Relaxed crystal structures

CsFeCl4 (C2/m), relaxed in r2SCAN+U+rVV10:
{"group": "C2/m", "cell": {"a": 18.075, "b": 4.932, "c": 7.129, "beta": 100.71}, "sites": [["Cs", "4i", 0.6086, 0, 0.7999], ["Fe", "4i", 0.1061, 0, 0.3018], ["Cl", "2a", 0, 0, 0], ["Cl", "2c", 0, 0, 0.5], ["Cl", "4i", 0.1902, 0, 0.1056], ["Cl", "4i", 0.1895, 0, 0.573], ["Cl", "4i", 0.5894, 0, 0.291]]}

CsFe2OCl5 (C2/m), relaxed in r2SCAN+U+rVV10:
{"group": "C2/m", "cell": {"a": 17.957, "b": 7.313, "c": 8.415, "beta": 103.67}, "sites": [["Cs", "4i", 0.6338, 0, 0.4619], ["Fe", "4i", 0.9795, 0, 0.1523], ["Fe", "4i", 0.1673, 0, 0.2162], ["O", "4i", 0.0715, 0, 0.0737], ["Cl", "8j", 0.9579, 0.2612, 0.2599], ["Cl", "4i", 0.1345, 0, 0.4558], ["Cl", "8j", 0.2331, 0.2501, 0.2061]]}

Rb3Fe2Br2Cl7 (C2/m), relaxed in r2SCAN+U+rVV10:
{"group": "C2/m", "cell": {"a": 12.086, "b": 7.132, "c": 8.694, "beta": 88.3}, "sites": [["Rb", "2a", 0, 0, 0], ["Rb", "4i", 0.3317, 0, 0.6551], ["Fe", "4i", 0.3397, 0, 0.1922], ["Cl", "2b", 0, 0.5, 0], ["Br", "4e", 0.25, 0.25, 0], ["Cl", "4i", 0.1769, 0, 0.3315], ["Cl", "8j", 0.4196, 0.2407, 0.3217]]}

K3Fe2Br2Cl7 (C2/m), relaxed in r2SCAN+U+rVV10:
{"group": "C2/m", "cell": {"a": 11.953, "b": 7.042, "c": 8.571, "beta": 88.35}, "sites": [["K", "2a", 0, 0, 0], ["K", "4i", 0.332, 0, 0.6537], ["Fe", "4i", 0.3419, 0, 0.1948], ["Cl", "2b", 0, 0.5, 0], ["Br", "4e", 0.25, 0.25, 0], ["Cl", "4i", 0.1799, 0, 0.3404], ["Cl", "8j", 0.4244, 0.2442, 0.3228]]}

Cs3Fe2I2Cl7 (C2/m), relaxed in r2SCAN+U+rVV10:
{"group": "C2/m", "cell": {"a": 12.623, "b": 7.622, "c": 9.163, "beta": 85.64}, "sites": [["Cs", "2a", 0, 0, 0], ["Cs", "4i", 0.3319, 0, 0.644], ["Fe", "4i", 0.346, 0, 0.1941], ["Cl", "2b", 0, 0.5, 0], ["I", "4e", 0.25, 0.25, 0], ["Cl", "4i", 0.1867, 0, 0.3309], ["Cl", "8j", 0.4209, 0.2292, 0.3121]]}

K3Fe2Br2Cl7 (C2), relaxed in r2SCAN+U+rVV10:
{"group": "C2", "cell": {"a": 11.846, "b": 7.104, "c": 8.658, "beta": 88.98}, "sites": [["K", "2a", 0, 0, 0], ["K", "4c", 0.3309, 0.0034, 0.6401], ["Fe", "4c", 0.3433, -0.0089, 0.1884], ["Cl", "2a", 0, 0.5571, 0], ["Br", "4c", 0.2331, 0.2834, 0.0308], ["Cl", "4c", 0.1785, 0.9644, 0.3274], ["Cl", "4c", 0.4142, 0.2313, 0.3339], ["Cl", "4c", 0.4348, 0.7499, 0.3066]]}

Rb3Fe2Br2Cl7 (C2/m), relaxed in r2SCAN+U+rVV10:
{"group": "C2/m", "cell": {"a": 12.171, "b": 6.995, "c": 8.674, "beta": 89.95}, "sites": [["Rb", "2a", 0, 0, 0], ["Rb", "4i", 0.336, 0, 0.663], ["Fe", "4i", 0.3345, 0, 0.1801], ["Cl", "2b", 0, 0.5, 0], ["Cl", "4e", 0.25, 0.25, 0], ["Br", "4i", 0.165, 0, 0.3307], ["Cl", "8j", 0.4136, 0.2417, 0.317]]}

Rb3Fe2Br2Cl7 (Cm), relaxed in r2SCAN+U+rVV10:
{"group": "Cm", "cell": {"a": 12.3, "b": 7.041, "c": 9.713, "beta": 114.85}, "sites": [["Rb", "2a", 0.3333, 0, 0], ["Rb", "2a", 0.7752, 0, 0.3435], ["Rb", "2a", 0.5541, 0, 0.6628], ["Fe", "2a", 0.0591, 0, 0.1957], ["Fe", "2a", 0.9328, 0, 0.8153], ["Cl", "2a", 0.8415, 0, 0.0055], ["Cl", "4b", 0.0729, 0.2318, 0.003], ["Br", "2a", 0.2773, 0, 0.3297], ["Br", "2a", 0.055, 0, 0.6712], ["Cl", "4b", 0.0232, 0.2479, 0.3216], ["Cl", "4b", 0.8095, 0.2418, 0.6819]]}
